Relaxed structures from a DFT study of these cases:
- bis(cyclopentadienyl)dihydridomolybdenum adsorbed on a full inhibitor layer of acetic acid (bound by AcOH → C2H3O2* + ½ H2; 5.6 per nm²) on bare TiN(100)
- the reaction [C2H3O2]* + MoCp2H2 → H* + [C2H3O2]MoH(C5H5)2* (MoCp2H2 = bis(cyclopentadienyl)dihydridomolybdenum) at a full inhibitor layer of acetic acid (bound by AcOH → C2H3O2* + ½ H2; 5.6 per nm²) on bare TiN(100)
- the reaction MoCp2H2 → MoH2(C5H5)* + C5H5* (MoCp2H2 = bis(cyclopentadienyl)dihydridomolybdenum) at a full inhibitor layer of acetic acid (bound by AcOH → C2H3O2* + ½ H2; 5.6 per nm²) on bare TiN(100)
- bis(cyclopentadienyl)dihydridomolybdenum adsorbed on a full inhibitor layer of acetic acid (bound by AcOH → C2H3O2* + ½ H2; 5.6 per nm²), less one molecule per cell, on bare TiN(100)
- the reaction [C2H3O2]* + MoCp2H2 → H* + [C2H3O2]MoH(C5H5)2* (MoCp2H2 = bis(cyclopentadienyl)dihydridomolybdenum) at a full inhibitor layer of acetic acid (bound by AcOH → C2H3O2* + ½ H2; 5.6 per nm²), less one molecule per cell, on bare TiN(100)

They can include metastable forms and reference structures, such as a clean host or a free molecule. Learned potentials proposed many of the starting structures, and made any amorphous part.

A slab (C28H39MoN80O18Ti80), relaxed in r2SCAN+rVV10 with the first 80 atoms held:
246
Lattice="13.3585 0 0 0 13.3585 0 0 0 27.5" pbc="T T F"
N 0 0 6
N 6.679 0 6
Ti 4.676 0.668 6
Ti 11.355 0.668 6
N 2.672 1.336 6
N 9.351 1.336 6
Ti 0.668 2.004 6
Ti 7.347 2.004 6
N 5.343 2.672 6
N 12.023 2.672 6
Ti 3.34 3.34 6
Ti 10.019 3.34 6
N 1.336 4.008 6
N 8.015 4.008 6
Ti 6.011 4.676 6
Ti 12.691 4.676 6
N 4.008 5.343 6
N 10.687 5.343 6
Ti 2.004 6.011 6
Ti 8.683 6.011 6
N 0 6.679 6
N 6.679 6.679 6
Ti 4.676 7.347 6
Ti 11.355 7.347 6
N 2.672 8.015 6
N 9.351 8.015 6
Ti 0.668 8.683 6
Ti 7.347 8.683 6
N 5.343 9.351 6
N 12.023 9.351 6
Ti 3.34 10.019 6
Ti 10.019 10.019 6
N 1.336 10.687 6
N 8.015 10.687 6
Ti 6.011 11.355 6
Ti 12.691 11.355 6
N 4.008 12.023 6
N 10.687 12.023 6
Ti 2.004 12.691 6
Ti 8.683 12.691 6
Ti 0 0 8.112
Ti 6.679 0 8.112
N 4.676 0.668 8.112
N 11.355 0.668 8.112
Ti 2.672 1.336 8.112
Ti 9.351 1.336 8.112
N 0.668 2.004 8.112
N 7.347 2.004 8.112
Ti 5.343 2.672 8.112
Ti 12.023 2.672 8.112
N 3.34 3.34 8.112
N 10.019 3.34 8.112
Ti 1.336 4.008 8.112
Ti 8.015 4.008 8.112
N 6.011 4.676 8.112
N 12.691 4.676 8.112
Ti 4.008 5.343 8.112
Ti 10.687 5.343 8.112
N 2.004 6.011 8.112
N 8.683 6.011 8.112
Ti 0 6.679 8.112
Ti 6.679 6.679 8.112
N 4.676 7.347 8.112
N 11.355 7.347 8.112
Ti 2.672 8.015 8.112
Ti 9.351 8.015 8.112
N 0.668 8.683 8.112
N 7.347 8.683 8.112
Ti 5.343 9.351 8.112
Ti 12.023 9.351 8.112
N 3.34 10.019 8.112
N 10.019 10.019 8.112
Ti 1.336 10.687 8.112
Ti 8.015 10.687 8.112
N 6.011 11.355 8.112
N 12.691 11.355 8.112
Ti 4.008 12.023 8.112
Ti 10.687 12.023 8.112
N 2.004 12.691 8.112
N 8.683 12.691 8.112
Ti 11.366 0.649 10.243
Ti 4.673 0.67 10.223
N 9.356 1.332 10.247
Ti 0.673 2.003 10.231
Ti 7.343 1.999 10.218
N 5.344 2.672 10.245
Ti 3.342 3.347 10.221
Ti 10.017 3.356 10.238
Ti 6.015 4.677 10.209
Ti 12.694 4.684 10.249
Ti 2 6.011 10.225
Ti 8.681 6.003 10.225
Ti 11.358 7.339 10.225
Ti 4.664 7.356 10.223
Ti 0.669 8.685 10.225
Ti 7.345 8.68 10.223
Ti 3.343 10.024 10.234
Ti 10.015 10.016 10.22
Ti 6.011 11.356 10.216
Ti 12.692 11.357 10.219
Ti 2.007 12.699 10.226
Ti 8.679 12.674 10.234
N 0.005 0 10.259
N 6.681 -0.001 10.252
N 2.673 1.343 10.256
N 12.022 2.671 10.255
N 1.334 4.008 10.26
N 8.015 4.002 10.253
N 4.007 5.349 10.251
N 10.688 5.345 10.262
N 0.002 6.681 10.26
N 6.675 6.681 10.251
N 2.668 8.02 10.26
N 9.35 8.009 10.252
N 12.022 9.35 10.252
N 5.342 9.353 10.256
N 1.341 10.69 10.252
N 8.013 10.681 10.253
N 4.008 12.026 10.257
N 10.685 12.017 10.256
Ti 9.362 1.321 12.246
N 6.007 4.676 12.237
N 6.013 11.357 12.247
N 4.671 0.703 12.287
N 0.649 1.992 12.31
N 7.364 1.975 12.294
Ti 5.353 2.673 12.347
Ti 12.018 2.669 12.273
N 3.369 3.359 12.289
N 2.017 5.992 12.289
N 8.65 5.994 12.297
N 4.658 7.377 12.287
N 11.376 7.363 12.287
N 7.353 8.649 12.284
N 0.657 8.714 12.295
N 9.989 9.993 12.278
N 12.691 11.351 12.251
N 2.04 12.711 12.287
N 11.356 0.658 12.377
Ti 2.673 1.364 12.366
N 10.013 3.335 12.362
Ti 1.343 4.007 12.373
Ti 8.007 3.99 12.358
N 12.69 4.674 12.38
Ti 4.015 5.347 12.354
Ti 10.678 5.355 12.376
Ti 0.004 6.678 12.377
Ti 6.672 6.669 12.355
Ti 2.66 8.027 12.378
Ti 9.34 8.007 12.358
Ti 5.34 9.357 12.367
Ti 12.026 9.354 12.355
N 3.345 10.027 12.363
Ti 1.35 10.69 12.356
Ti 8.011 10.677 12.362
Ti 4.017 12.045 12.368
Ti 10.682 12.01 12.367
N 8.683 12.686 12.368
Ti 0.002 13.342 12.369
Ti 6.685 13.355 12.36
O 2.59 1.722 14.413
O 5.626 2.822 14.388
O 1.577 3.731 14.394
O 7.624 3.845 14.377
O 4.309 5.559 14.38
O 10.492 5.755 14.378
O 6.318 6.569 14.387
O 0.316 6.841 14.383
O 9.438 7.735 14.395
O 2.325 7.85 14.399
O 5.695 9.493 14.391
O 11.821 9.614 14.382
O 7.721 10.467 14.378
O 1.263 10.973 14.38
O 10.768 11.597 14.382
O 4.322 12.278 14.394
O 0.27 12.983 14.377
O 6.353 13.244 14.385
C 5.246 6.194 14.945
C 11.181 10.545 14.947
C 0.867 12.027 14.949
C 2.162 2.77 14.976
C 6.626 3.332 14.964
C 9.927 6.717 14.969
C 1.321 7.338 14.971
C 6.739 9.922 14.959
C 5.3 12.843 14.961
H 12.185 4.197 15.236
H 13.35 1.754 15.322
C 12.304 1.975 15.428
C 11.682 3.251 15.355
C 10.283 3.068 15.499
H 9.546 3.846 15.463
C 11.273 1.001 15.611
C 10.011 1.676 15.635
H 11.414 13.295 15.619
H 9.037 1.212 15.701
C 5.04 6.574 16.382
H 4.48 7.514 16.368
C 6.847 9.755 16.448
H 9.914 9.793 16.425
C 10.841 10.372 16.398
C 1.159 12.175 16.414
C 5.19 13.088 16.439
C 2.347 2.912 16.46
C 6.66 3.334 16.467
C 9.789 6.625 16.461
C 1.32 7.277 16.471
H 2.191 12.529 16.489
H 4.609 0.647 16.564
H 3.089 3.696 16.627
H 7.427 8.845 16.628
H 8.733 6.45 16.685
H 7.437 2.643 16.807
H 6.948 4.322 16.826
H 1.688 6.288 16.76
H 0.304 7.376 16.849
H 2.692 1.981 16.905
H 5.699 3.038 16.882
H 1.407 3.229 16.918
H 4.44 5.829 16.902
H 10.378 5.803 16.864
H 5.988 6.741 16.889
H 10.073 7.569 16.925
H 1.976 8.036 16.891
H 5.866 9.64 16.902
H 11.615 9.812 16.92
H 7.388 10.592 16.885
H 1.095 11.213 16.921
H 10.65 11.332 16.874
H 4.656 12.274 16.926
H 0.502 12.914 16.868
H 6.172 13.235 16.885
Mo 11.264 2.279 17.443
H 12.085 3.742 17.62
H 10.045 3.386 17.803
H 11.857 12.832 18.118
C 11.722 0.426 18.605
H 0.455 1.26 18.694
C 12.761 1.369 18.899
H 9.522 0.451 19.082
C 10.483 0.938 19.112
C 12.154 2.449 19.597
C 10.77 2.187 19.726
H 12.66 3.333 19.95
H 10.049 2.84 20.19

A slab (C28H39MoN80O18Ti80), relaxed in r2SCAN+rVV10 with the first 80 atoms held:
246
Lattice="13.3585 0 0 0 13.3585 0 0 0 27.5" pbc="T T F"
N 0 0 6
N 6.679 0 6
Ti 4.676 0.668 6
Ti 11.355 0.668 6
N 2.672 1.336 6
N 9.351 1.336 6
Ti 0.668 2.004 6
Ti 7.347 2.004 6
N 5.343 2.672 6
N 12.023 2.672 6
Ti 3.34 3.34 6
Ti 10.019 3.34 6
N 1.336 4.008 6
N 8.015 4.008 6
Ti 6.011 4.676 6
Ti 12.691 4.676 6
N 4.008 5.343 6
N 10.687 5.343 6
Ti 2.004 6.011 6
Ti 8.683 6.011 6
N 0 6.679 6
N 6.679 6.679 6
Ti 4.676 7.347 6
Ti 11.355 7.347 6
N 2.672 8.015 6
N 9.351 8.015 6
Ti 0.668 8.683 6
Ti 7.347 8.683 6
N 5.343 9.351 6
N 12.023 9.351 6
Ti 3.34 10.019 6
Ti 10.019 10.019 6
N 1.336 10.687 6
N 8.015 10.687 6
Ti 6.011 11.355 6
Ti 12.691 11.355 6
N 4.008 12.023 6
N 10.687 12.023 6
Ti 2.004 12.691 6
Ti 8.683 12.691 6
Ti 0 0 8.112
Ti 6.679 0 8.112
N 4.676 0.668 8.112
N 11.355 0.668 8.112
Ti 2.672 1.336 8.112
Ti 9.351 1.336 8.112
N 0.668 2.004 8.112
N 7.347 2.004 8.112
Ti 5.343 2.672 8.112
Ti 12.023 2.672 8.112
N 3.34 3.34 8.112
N 10.019 3.34 8.112
Ti 1.336 4.008 8.112
Ti 8.015 4.008 8.112
N 6.011 4.676 8.112
N 12.691 4.676 8.112
Ti 4.008 5.343 8.112
Ti 10.687 5.343 8.112
N 2.004 6.011 8.112
N 8.683 6.011 8.112
Ti 0 6.679 8.112
Ti 6.679 6.679 8.112
N 4.676 7.347 8.112
N 11.355 7.347 8.112
Ti 2.672 8.015 8.112
Ti 9.351 8.015 8.112
N 0.668 8.683 8.112
N 7.347 8.683 8.112
Ti 5.343 9.351 8.112
Ti 12.023 9.351 8.112
N 3.34 10.019 8.112
N 10.019 10.019 8.112
Ti 1.336 10.687 8.112
Ti 8.015 10.687 8.112
N 6.011 11.355 8.112
N 12.691 11.355 8.112
Ti 4.008 12.023 8.112
Ti 10.687 12.023 8.112
N 2.004 12.691 8.112
N 8.683 12.691 8.112
Ti 11.365 0.649 10.239
Ti 4.673 0.67 10.223
N 9.356 1.332 10.247
Ti 0.672 2.004 10.23
Ti 7.344 2 10.219
N 5.344 2.672 10.245
Ti 3.341 3.347 10.221
Ti 10.017 3.356 10.241
Ti 6.017 4.676 10.211
Ti 12.693 4.684 10.25
Ti 1.999 6.011 10.226
Ti 8.681 6.002 10.227
Ti 11.359 7.338 10.225
Ti 4.664 7.356 10.224
N 9.35 8.008 10.249
Ti 0.67 8.686 10.225
Ti 7.343 8.68 10.222
Ti 3.342 10.025 10.235
Ti 10.015 10.016 10.217
Ti 6.011 11.356 10.216
Ti 12.693 11.356 10.218
Ti 2.007 12.699 10.225
Ti 8.679 12.675 10.234
N 0.004 0 10.256
N 6.681 -0.001 10.253
N 2.673 1.343 10.256
N 12.021 2.671 10.255
N 1.334 4.008 10.26
N 8.015 4.002 10.255
N 4.008 5.349 10.252
N 10.687 5.344 10.265
N 0.002 6.681 10.26
N 6.675 6.68 10.252
N 2.668 8.02 10.26
N 12.022 9.349 10.251
N 5.341 9.353 10.256
N 1.34 10.69 10.255
N 8.012 10.682 10.252
N 4.008 12.026 10.257
N 10.685 12.016 10.254
Ti 9.364 1.321 12.248
N 6.008 4.676 12.24
N 6.012 11.358 12.246
N 12.691 11.35 12.249
N 4.67 0.704 12.287
N 0.648 1.992 12.308
N 7.364 1.975 12.295
Ti 5.353 2.673 12.345
Ti 12.017 2.674 12.272
N 3.368 3.36 12.29
N 2.017 5.992 12.29
N 8.651 5.994 12.301
N 4.658 7.378 12.288
N 11.377 7.364 12.286
Ti 9.337 8.011 12.349
N 7.352 8.65 12.284
N 0.657 8.714 12.295
N 9.989 9.993 12.275
N 2.038 12.712 12.287
N 11.356 0.655 12.362
Ti 2.672 1.364 12.367
N 10.015 3.333 12.372
Ti 1.343 4.006 12.374
Ti 8.009 3.989 12.363
N 12.69 4.674 12.382
Ti 4.015 5.347 12.354
Ti 10.676 5.357 12.382
Ti 0.006 6.676 12.377
Ti 6.672 6.667 12.355
Ti 2.66 8.03 12.376
Ti 5.341 9.357 12.367
Ti 12.025 9.351 12.353
N 3.344 10.029 12.365
Ti 1.348 10.695 12.364
Ti 8.01 10.679 12.362
Ti 4.016 12.045 12.369
Ti 10.679 12.001 12.363
N 8.683 12.685 12.37
Ti 0 13.344 12.364
Ti 6.685 13.355 12.361
O 2.588 1.719 14.411
O 5.622 2.825 14.388
O 1.571 3.725 14.394
O 7.627 3.841 14.388
O 4.307 5.562 14.382
O 10.506 5.787 14.391
O 6.317 6.569 14.389
O 0.316 6.848 14.388
O 9.445 7.766 14.383
O 2.325 7.86 14.399
O 5.697 9.495 14.393
O 11.843 9.61 14.382
O 7.72 10.474 14.374
O 1.248 10.998 14.386
O 10.787 11.588 14.372
O 4.32 12.278 14.39
O 0.246 13.001 14.369
O 6.349 13.248 14.386
C 5.242 6.202 14.945
C 2.165 2.769 14.975
C 6.62 3.338 14.965
C 9.971 6.774 14.964
C 1.316 7.358 14.972
C 6.74 9.93 14.958
C 11.256 10.569 14.957
C 0.833 12.046 14.956
C 5.294 12.848 14.96
H 13.257 1.772 15.201
H 11.28 0.013 15.282
C 12.22 2.025 15.327
C 11.172 1.075 15.393
H 12.212 4.258 15.44
C 11.67 3.327 15.494
H 8.964 1.307 15.613
C 9.943 1.766 15.576
C 10.256 3.163 15.658
H 9.539 3.959 15.725
H 4.472 7.542 16.344
C 5.028 6.6 16.376
C 6.851 9.775 16.448
C 11.074 10.505 16.445
C 1.08 12.197 16.427
C 5.176 13.099 16.435
C 2.382 2.924 16.452
C 6.633 3.351 16.471
C 9.914 6.751 16.467
C 1.304 7.327 16.473
H 2.049 12.695 16.526
H 4.619 0.675 16.55
H 3.176 3.663 16.583
H 7.461 8.886 16.634
H 10.033 10.222 16.628
H 7.387 2.642 16.824
H 6.928 4.34 16.825
H 1.631 6.332 16.788
H 8.912 6.416 16.754
H 0.29 7.478 16.839
H 2.676 1.983 16.912
H 5.661 3.076 16.875
H 1.475 3.306 16.922
H 4.42 5.865 16.902
H 10.648 6.057 16.871
H 5.972 6.771 16.888
H 10.058 7.752 16.869
H 1.983 8.072 16.883
H 5.873 9.634 16.904
H 11.735 9.765 16.889
H 7.366 10.633 16.878
H 1.145 11.224 16.91
H 11.227 11.489 16.891
H 4.612 12.303 16.918
H 0.321 12.83 16.888
H 6.157 13.22 16.89
Mo 11.208 2.193 17.427
H 12.857 1.891 17.606
H 11.29 0.526 17.667
H 9.336 4.318 18.216
C 10.01 3.61 18.67
H 11.941 4.762 18.829
H 8.698 1.817 19.048
C 11.388 3.85 18.987
C 9.668 2.284 19.096
C 11.88 2.675 19.617
C 10.837 1.723 19.682
H 12.889 2.525 19.964
H 10.921 0.728 20.087

A slab (C28H39MoN80O18Ti80), relaxed in r2SCAN+rVV10 with the first 80 atoms held:
246
Lattice="13.3585 0 0 0 13.3585 0 0 0 27.5" pbc="T T F"
N 0 0 6
N 6.679 0 6
Ti 4.676 0.668 6
Ti 11.355 0.668 6
N 2.672 1.336 6
N 9.351 1.336 6
Ti 0.668 2.004 6
Ti 7.347 2.004 6
N 5.343 2.672 6
N 12.023 2.672 6
Ti 3.34 3.34 6
Ti 10.019 3.34 6
N 1.336 4.008 6
N 8.015 4.008 6
Ti 6.011 4.676 6
Ti 12.691 4.676 6
N 4.008 5.343 6
N 10.687 5.343 6
Ti 2.004 6.011 6
Ti 8.683 6.011 6
N 0 6.679 6
N 6.679 6.679 6
Ti 4.676 7.347 6
Ti 11.355 7.347 6
N 2.672 8.015 6
N 9.351 8.015 6
Ti 0.668 8.683 6
Ti 7.347 8.683 6
N 5.343 9.351 6
N 12.023 9.351 6
Ti 3.34 10.019 6
Ti 10.019 10.019 6
N 1.336 10.687 6
N 8.015 10.687 6
Ti 6.011 11.355 6
Ti 12.691 11.355 6
N 4.008 12.023 6
N 10.687 12.023 6
Ti 2.004 12.691 6
Ti 8.683 12.691 6
Ti 0 0 8.112
Ti 6.679 0 8.112
N 4.676 0.668 8.112
N 11.355 0.668 8.112
Ti 2.672 1.336 8.112
Ti 9.351 1.336 8.112
N 0.668 2.004 8.112
N 7.347 2.004 8.112
Ti 5.343 2.672 8.112
Ti 12.023 2.672 8.112
N 3.34 3.34 8.112
N 10.019 3.34 8.112
Ti 1.336 4.008 8.112
Ti 8.015 4.008 8.112
N 6.011 4.676 8.112
N 12.691 4.676 8.112
Ti 4.008 5.343 8.112
Ti 10.687 5.343 8.112
N 2.004 6.011 8.112
N 8.683 6.011 8.112
Ti 0 6.679 8.112
Ti 6.679 6.679 8.112
N 4.676 7.347 8.112
N 11.355 7.347 8.112
Ti 2.672 8.015 8.112
Ti 9.351 8.015 8.112
N 0.668 8.683 8.112
N 7.347 8.683 8.112
Ti 5.343 9.351 8.112
Ti 12.023 9.351 8.112
N 3.34 10.019 8.112
N 10.019 10.019 8.112
Ti 1.336 10.687 8.112
Ti 8.015 10.687 8.112
N 6.011 11.355 8.112
N 12.691 11.355 8.112
Ti 4.008 12.023 8.112
Ti 10.687 12.023 8.112
N 2.004 12.691 8.112
N 8.683 12.691 8.112
Ti 11.366 0.649 10.238
Ti 4.674 0.671 10.223
N 9.356 1.332 10.246
Ti 0.672 2.004 10.229
Ti 7.343 2.001 10.219
N 5.344 2.672 10.246
Ti 3.342 3.348 10.222
Ti 10.017 3.357 10.24
Ti 6.017 4.676 10.211
Ti 1.999 6.011 10.226
Ti 8.681 6.002 10.227
Ti 11.359 7.338 10.226
Ti 4.664 7.356 10.223
N 9.35 8.008 10.25
Ti 0.669 8.686 10.226
Ti 7.343 8.68 10.222
Ti 3.342 10.025 10.235
Ti 10.015 10.015 10.217
Ti 6.01 11.356 10.216
Ti 12.693 11.356 10.218
Ti 2.007 12.699 10.225
Ti 8.678 12.674 10.233
N 0.004 0 10.255
N 6.681 -0.001 10.253
N 2.673 1.343 10.255
N 12.021 2.671 10.256
N 1.334 4.008 10.26
N 8.015 4.002 10.256
Ti 12.693 4.684 10.252
N 4.007 5.349 10.251
N 10.688 5.344 10.266
N 0.002 6.681 10.261
N 6.675 6.68 10.252
N 2.668 8.02 10.26
N 12.022 9.349 10.251
N 5.341 9.353 10.256
N 1.341 10.69 10.255
N 8.012 10.681 10.252
N 4.008 12.026 10.257
N 10.685 12.016 10.254
Ti 9.363 1.32 12.244
N 6.008 4.676 12.24
N 6.012 11.358 12.246
N 12.691 11.35 12.248
N 4.671 0.704 12.285
N 0.649 1.992 12.306
N 7.364 1.975 12.295
Ti 5.353 2.674 12.347
Ti 12.018 2.671 12.276
N 3.368 3.36 12.29
N 2.017 5.992 12.291
N 8.651 5.994 12.302
N 4.658 7.378 12.287
N 11.376 7.365 12.286
Ti 9.336 8.011 12.35
N 7.352 8.65 12.283
N 0.656 8.714 12.296
N 9.989 9.993 12.275
N 2.038 12.712 12.287
N 11.356 0.653 12.359
Ti 2.672 1.362 12.363
N 10.016 3.333 12.372
Ti 1.34 4.005 12.371
Ti 8.009 3.99 12.365
N 12.69 4.673 12.386
Ti 4.013 5.347 12.354
Ti 10.677 5.356 12.385
Ti 0.007 6.676 12.378
Ti 6.671 6.667 12.356
Ti 2.66 8.03 12.375
Ti 5.341 9.357 12.368
Ti 12.025 9.351 12.354
N 3.344 10.029 12.365
Ti 1.347 10.696 12.364
Ti 8.01 10.679 12.363
Ti 4.016 12.044 12.369
Ti 10.68 12.001 12.362
N 8.683 12.685 12.37
Ti 0 13.345 12.363
Ti 6.685 13.355 12.361
O 2.599 1.723 14.407
O 5.627 2.822 14.395
O 1.582 3.731 14.398
O 7.629 3.839 14.382
O 4.304 5.56 14.38
O 10.513 5.796 14.39
O 6.313 6.57 14.39
O 0.315 6.854 14.394
O 9.445 7.769 14.385
O 2.323 7.868 14.398
O 5.696 9.496 14.392
O 11.843 9.613 14.383
O 7.72 10.474 14.373
O 1.247 11.004 14.39
O 10.791 11.594 14.371
O 4.319 12.278 14.389
O 0.242 13.007 14.369
O 6.347 13.248 14.386
C 5.239 6.2 14.945
C 2.216 2.792 14.963
C 6.632 3.325 14.969
C 9.978 6.782 14.966
C 1.31 7.379 14.973
C 6.739 9.929 14.958
C 11.261 10.575 14.958
C 0.834 12.054 14.956
C 5.292 12.849 14.959
H 11.229 0.049 15.24
H 13.239 1.796 15.154
C 12.207 2.049 15.32
C 11.138 1.112 15.366
C 11.64 3.351 15.52
H 12.178 4.286 15.486
H 8.951 1.364 15.646
C 9.929 1.818 15.57
C 10.227 3.204 15.694
H 9.507 3.996 15.772
C 2.573 2.988 16.407
H 3.571 3.436 16.417
C 5.022 6.592 16.377
H 4.442 7.519 16.352
C 6.85 9.772 16.447
C 11.085 10.518 16.446
C 1.09 12.214 16.425
C 5.168 13.101 16.434
H 4.55 0.638 16.548
C 6.669 3.329 16.474
C 9.936 6.758 16.469
C 1.293 7.391 16.475
H 2.063 12.707 16.517
H 7.466 8.887 16.632
H 10.039 10.261 16.637
H 7.544 2.776 16.822
H 6.787 4.356 16.825
H 8.986 6.302 16.768
H 1.74 6.456 16.824
H 0.268 7.44 16.84
H 2.613 2.035 16.933
H 5.767 2.892 16.894
H 1.879 3.673 16.889
H 4.437 5.839 16.904
H 10.746 6.148 16.866
H 5.965 6.785 16.884
H 9.971 7.768 16.871
H 1.884 8.221 16.858
H 5.874 9.624 16.902
H 11.732 9.764 16.889
H 7.359 10.632 16.88
H 1.152 11.244 16.916
H 11.262 11.5 16.888
H 4.657 12.273 16.922
H 0.333 12.852 16.883
H 6.141 13.285 16.885
Mo 11.303 2.202 17.416
H 11.558 0.544 17.609
H 9.796 1.639 17.918
H 12.928 4.601 17.875
C 12.478 3.798 18.439
H 0.742 2.235 18.509
C 13.1 2.545 18.758
C 11.169 3.818 19.025
H 10.459 4.628 18.995
C 12.17 1.811 19.546
C 10.999 2.586 19.709
H 12.323 0.817 19.935
H 10.113 2.28 20.241
